Relaxed structures: I41/amd YVO4(110) on P63mc ZnO(10-10)

1 cell of YVO4(110) on 2 of ZnO(10-10), with [1-11] along [1-21-3]; the film is strained by +3.6% and +2.9% in the plane and −4.3% along its normal. The learned potential PET-MAD placed the film on the substrate, for up to three pairs of terminations. DFT then relaxed up to 6 Å on each side of the interface, with the rest of the substrate held and the rest of the film rigid, and the same atoms of each slab alone.

The interface (64 O, 8 V, 8 Y and 32 Zn atoms), relaxed in r2SCAN+rVV10:
112
Lattice="3.232 5.2019 0 -3.232 5.2019 0 0 0 53.76" pbc="T T F"
O -1.619 3.217 6.551
O 1.613 3.217 6.551
Zn -1.623 5.027 6.875
Zn 1.609 5.027 6.875
Zn -0.003 2.608 7.353
Zn -0.003 7.809 7.353
O -0.007 0.644 7.48
O -0.007 5.846 7.48
O -0.001 3.235 9.309
O -0.001 8.436 9.309
Zn -0.002 5.194 9.382
Zn -0.002 10.396 9.382
Zn -1.617 2.624 10.227
Zn 1.615 2.625 10.227
O -1.617 5.846 10.259
O 1.615 5.846 10.259
O -1.616 3.228 12.113
O 1.616 3.228 12.113
Zn -1.616 5.204 12.113
Zn 1.616 5.204 12.113
O 0 0.627 13.046
Zn 0 2.603 13.046
O 0 5.829 13.046
Zn 0 7.805 13.046
Zn 0 0.002 14.912
O 0 3.228 14.912
Zn 0 5.204 14.912
O 0 8.43 14.912
Zn -1.616 2.603 15.845
Zn 1.616 2.603 15.845
O -1.616 5.829 15.845
O 1.616 5.829 15.845
O -1.616 3.228 17.711
O 1.616 3.228 17.711
Zn -1.616 5.204 17.711
Zn 1.616 5.204 17.711
O 0 0.627 18.644
Zn 0 2.603 18.644
O 0 5.829 18.644
Zn 0 7.805 18.644
Zn 0 0.002 20.51
O 0 3.228 20.51
Zn 0 5.204 20.51
O 0 8.43 20.51
Zn -1.616 2.603 21.443
Zn 1.616 2.603 21.443
O -1.616 5.829 21.443
O 1.616 5.829 21.443
O 1.599 3.198 23.323
O -1.62 3.278 23.287
Zn 1.616 5.171 23.285
Zn -1.611 5.259 23.344
O -0.041 0.664 24.199
Zn -0.053 2.632 24.243
Zn 0.029 7.76 24.155
O 0.048 5.802 24.262
O 0.007 8.405 26.023
Zn 3.203 5.166 26.059
O -0.062 3.292 26.157
Zn 0.077 5.279 26.217
Zn -1.644 7.68 26.599
O -1.655 5.861 26.733
Zn 1.552 7.814 27.099
O 1.754 5.819 27.22
O -2.077 3.87 28.562
O -0.215 6.167 28.817
V -1.332 5.105 29.464
Y 1.769 5.265 29.486
O -2.63 6.026 30.211
O -0.152 4.252 30.434
O -0.86 8.649 30.801
O 1.441 6.894 30.929
Y 0.283 2.518 31.785
V 0.244 7.787 31.78
O -1.955 3.557 32.718
O -0.855 6.806 32.668
O -0.289 0.929 33.319
O 0.797 4.194 33.306
Y -1.368 5.161 34.223
V 1.862 5.165 34.224
O 0.707 6.034 35.154
O -0.213 9.495 35.151
O -0.91 3.431 35.664
O -1.83 6.891 35.666
V 0.246 2.56 36.594
Y 0.248 7.766 36.595
O -0.814 1.579 37.512
O 1.306 3.545 37.511
O -2.43 4.18 38.115
O -0.311 6.149 38.114
V -1.37 5.165 39.032
Y 1.864 5.161 39.031
O -0.213 4.293 39.959
O -2.525 6.034 39.962
O 1.402 6.891 40.474
O -0.91 8.633 40.472
Y 0.248 2.564 41.403
V 0.246 7.762 41.402
O -1.902 3.51 42.324
O -0.838 6.815 42.324
O -0.279 0.899 42.912
O 0.77 4.228 42.915
V 1.863 5.165 43.825
Y -1.37 5.162 43.867
O 0.746 6.103 44.737
O -0.255 9.426 44.734
O -0.864 3.587 45.39
O -1.88 6.74 45.389
Y 0.249 7.766 46.104
V 0.247 2.563 46.326
O -0.996 1.82 47.194
O 1.493 3.307 47.191

The strained slab of I41/amd YVO4(110) alone (32 O, 8 V and 8 Y atoms), relaxed in r2SCAN+rVV10:
48
Lattice="3.232 5.2019 0 -3.232 5.2019 0 0 0 32" pbc="T T F"
O -2.615 4.43 6.636
O -0.118 5.902 6.637
V -1.366 5.165 7.508
Y 1.866 5.165 7.702
O -0.271 4.138 8.444
O -2.462 6.19 8.445
O 1.367 6.824 9.081
O -0.869 8.707 9.081
Y 0.249 2.564 9.962
V 0.249 7.765 9.99
O -1.899 3.502 10.908
O -0.835 6.827 10.909
O -0.288 0.916 11.488
O 0.784 4.213 11.488
Y -1.366 5.162 12.411
V 1.864 5.166 12.411
O 0.709 6.035 13.341
O -0.211 9.496 13.338
O -0.908 3.433 13.851
O -1.828 6.893 13.853
V 0.248 2.561 14.781
Y 0.25 7.767 14.782
O -0.812 1.58 15.7
O 1.308 3.546 15.698
O -2.428 4.181 16.302
O -0.309 6.15 16.301
V -1.368 5.166 17.219
Y 1.866 5.162 17.218
O -0.211 4.294 18.146
O -2.523 6.035 18.149
O 1.404 6.893 18.661
O -0.908 8.634 18.659
Y 0.25 2.566 19.59
V 0.248 7.763 19.589
O -1.9 3.511 20.511
O -0.836 6.816 20.512
O -0.277 0.901 21.099
O 0.772 4.229 21.102
V 1.864 5.166 22.012
Y -1.368 5.164 22.054
O 0.748 6.104 22.924
O -0.253 9.427 22.921
O -0.862 3.588 23.578
O -1.878 6.742 23.576
Y 0.251 7.767 24.291
V 0.249 2.565 24.513
O -0.994 1.822 25.382
O 1.495 3.308 25.378
